Relaxed crystal structures

TiH2 (P63/mmc), no spin, relaxed in r2SCAN:
{"group": "P6_3/mmc", "cell": {"a": 3.016, "c": 10.892}, "sites": [["Ti", "2a", 0, 0, 0], ["Ti", "2c", "1/3", "2/3", 0.25], ["H", "4e", 0, 0, 0.1702], ["H", "4f", "1/3", "2/3", 0.0671]]}

TaH2 (P63mc), relaxed in r2SCAN:
{"group": "P6_3mc", "cell": {"a": 3.208, "c": 10.307}, "sites": [["Ta", "2a", 0, 0, 0], ["Ta", "2b", "1/3", "2/3", 0.2529], ["H", "2a", 0, 0, 0.1831], ["H", "2b", "1/3", "2/3", 0.4384], ["H", "2b", "1/3", "2/3", 0.0582], ["H", "2b", "1/3", "2/3", 0.7893]]}
